Relaxed structures: YNi4In

One point defect at a time was put into YNi4In: Ni vacancy; Y vacancy; In vacancy. The perfect cell has 24 atoms. Its lattice was held, and the atoms relaxed.

YNi4In (F-43m), relaxed in r2SCAN+rVV10:
{"group": "F-43m", "cell": {"a": 6.961}, "sites": [["In", "4c", 0.25, 0.25, 0.25], ["Ni", "16e", 0.1238, 0.1238, 0.6238], ["Y", "4a", 0, 0, 0]]}

A neutral Ni vacancy in YNi4In (F-43m), 24-atom cell, relaxed in r2SCAN:
{"group": "R3m", "cell": {"a": 9.883, "c": 12.104}, "sites": [["In", "3a", 0, 0, 0.7482], ["In", "9b", 0.0016, 0.5008, 0.7525], ["Ni", "9b", 0.0016, 0.5008, 0.3756], ["Ni", "9b", 0.0816, 0.1632, 0.5433], ["Ni", "9b", 0.1672, 0.0836, 0.2039], ["Ni", "18c", 0.0019, 0.2522, 0.8748], ["Y", "3a", 0, 0, 0.9973], ["Y", "9b", 0.0059, 0.5029, 0.0012]]}

A neutral Ni vacancy in YNi4In (F-43m), 24-atom cell, relaxed in PBEsol:
{"group": "R3m", "cell": {"a": 9.827, "c": 12.036}, "sites": [["In", "3a", 0, 0, 0.7485], ["In", "9b", 0.0008, 0.5004, 0.7521], ["Ni", "9b", 0.0016, 0.5008, 0.3755], ["Ni", "9b", 0.0818, 0.1635, 0.5425], ["Ni", "9b", 0.1669, 0.0834, 0.2049], ["Ni", "18c", 0.0016, 0.2518, 0.875], ["Y", "3a", 0, 0, 0.9979], ["Y", "9b", 0.0052, 0.5026, 0.0009]]}

A neutral Ni vacancy in YNi4In (F-43m), 24-atom cell, relaxed in r2SCAN+rVV10:
{"group": "R3m", "cell": {"a": 9.844, "c": 12.057}, "sites": [["In", "3a", 0, 0, 0.7482], ["In", "9b", 0.0014, 0.5007, 0.7524], ["Ni", "9b", 0.0016, 0.5008, 0.3756], ["Ni", "9b", 0.0816, 0.1632, 0.5429], ["Ni", "9b", 0.1671, 0.0836, 0.2043], ["Ni", "18c", 0.0019, 0.2521, 0.8749], ["Y", "3a", 0, 0, 0.9975], ["Y", "9b", 0.0059, 0.5029, 0.0012]]}

A neutral Y vacancy in YNi4In (F-43m), 24-atom cell, relaxed in r2SCAN:
{"group": "P-43m", "cell": {"a": 6.988}, "sites": [["In", "4e", 0.2089, 0.2089, 0.2089], ["Ni", "4e", 0.3778, 0.3778, 0.6222], ["Ni", "12i", 0.1276, 0.1276, 0.6198], ["Y", "3c", 0, 0.5, 0.5]]}

A neutral Y vacancy in YNi4In (F-43m), 24-atom cell, relaxed in PBEsol:
{"group": "P-43m", "cell": {"a": 6.949}, "sites": [["In", "4e", 0.2106, 0.2106, 0.2106], ["Ni", "4e", 0.3775, 0.3775, 0.6225], ["Ni", "12i", 0.1276, 0.1276, 0.6199], ["Y", "3c", 0, 0.5, 0.5]]}

A neutral Y vacancy in YNi4In (F-43m), 24-atom cell, relaxed in r2SCAN+rVV10:
{"group": "P-43m", "cell": {"a": 6.961}, "sites": [["In", "4e", 0.2098, 0.2098, 0.2098], ["Ni", "4e", 0.3777, 0.3777, 0.6223], ["Ni", "12i", 0.1274, 0.1274, 0.62], ["Y", "3c", 0, 0.5, 0.5]]}

A neutral In vacancy in YNi4In (F-43m), 24-atom cell, relaxed in r2SCAN:
{"group": "P-43m", "cell": {"a": 6.988}, "sites": [["In", "3c", 0, 0.5, 0.5], ["Ni", "4e", 0.3763, 0.3763, 0.3763], ["Ni", "12i", 0.1328, 0.1328, 0.3848], ["Y", "4e", 0.223, 0.223, 0.777]]}

A neutral In vacancy in YNi4In (F-43m), 24-atom cell, relaxed in PBEsol:
{"group": "P-43m", "cell": {"a": 6.949}, "sites": [["In", "3c", 0, 0.5, 0.5], ["Ni", "4e", 0.3761, 0.3761, 0.3761], ["Ni", "12i", 0.132, 0.132, 0.384], ["Y", "4e", 0.2242, 0.2242, 0.7758]]}

A neutral In vacancy in YNi4In (F-43m), 24-atom cell, relaxed in r2SCAN+rVV10:
{"group": "P-43m", "cell": {"a": 6.961}, "sites": [["In", "3c", 0, 0.5, 0.5], ["Ni", "4e", 0.3763, 0.3763, 0.3763], ["Ni", "12i", 0.1327, 0.1327, 0.3845], ["Y", "4e", 0.2232, 0.2232, 0.7768]]}
